Relaxed crystal structures

Bi (I41/amd), relaxed in r2SCAN+rVV10:
{"group": "I4_1/amd", "origin": 1, "cell": {"a": 6.296, "c": 3.327}, "sites": [["Bi", "4a", 0, 0, 0]]}

Bi (I4/mcm), relaxed in r2SCAN+rVV10:
{"group": "I4/mcm", "cell": {"a": 8.858, "c": 13.04}, "sites": [["Bi", "8h", 0.1642, 0.6642, 0], ["Bi", "16l", 0.1577, 0.6577, 0.3292], ["Bi", "4a", 0, 0, 0.25], ["Bi", "4c", 0, 0, 0]]}

Bi (I4/mcm), relaxed in PBEsol:
{"group": "I4/mcm", "cell": {"a": 8.753, "c": 12.896}, "sites": [["Bi", "8h", 0.1554, 0.6554, 0], ["Bi", "16l", 0.154, 0.654, 0.3305], ["Bi", "4a", 0, 0, 0.25], ["Bi", "4c", 0, 0, 0]]}

Bi (P6/mmm), relaxed in r2SCAN+rVV10:
{"group": "P6/mmm", "cell": {"a": 3.403, "c": 3.254}, "sites": [["Bi", "1a", 0, 0, 0]]}

Bi (I-43d), relaxed in r2SCAN+rVV10:
{"group": "I-43d", "cell": {"a": 7.224}, "sites": [["Bi", "12a", 0.375, 0, 0.25]]}

Bi (I-43d), no spin, relaxed in r2SCAN+rVV10:
{"group": "I-43d", "cell": {"a": 7.229}, "sites": [["Bi", "12a", 0.375, 0, 0.25]]}

Bi (I-43d), relaxed in r2SCAN+rVV10:
{"group": "I-43d", "cell": {"a": 8.152}, "sites": [["Bi", "16c", 0.0674, 0.0674, 0.0674]]}

Bi (Im-3m), no spin, relaxed in r2SCAN+rVV10:
{"group": "Im-3m", "cell": {"a": 3.94}, "sites": [["Bi", "2a", 0, 0, 0]]}

Bi (I41/amd), no spin, relaxed in r2SCAN+rVV10:
{"group": "I4_1/amd", "origin": 2, "cell": {"a": 6.294, "c": 3.33}, "sites": [["Bi", "4a", 0, 0.75, 0.125]]}

Bi (R-3c), relaxed in r2SCAN+rVV10:
{"group": "R-3c", "cell": {"a": 10.428, "c": 6.512}, "sites": [["Bi", "18e", 0.2124, 0, 0.25]]}

Bi (I41/amd), relaxed in r2SCAN+rVV10:
{"group": "I4_1/amd", "origin": 1, "cell": {"a": 3.273, "c": 12.212}, "sites": [["Bi", "4a", 0, 0, 0]]}

Bi (I41/amd), relaxed in PBEsol:
{"group": "I4_1/amd", "origin": 1, "cell": {"a": 3.259, "c": 12.106}, "sites": [["Bi", "4a", 0, 0, 0]]}
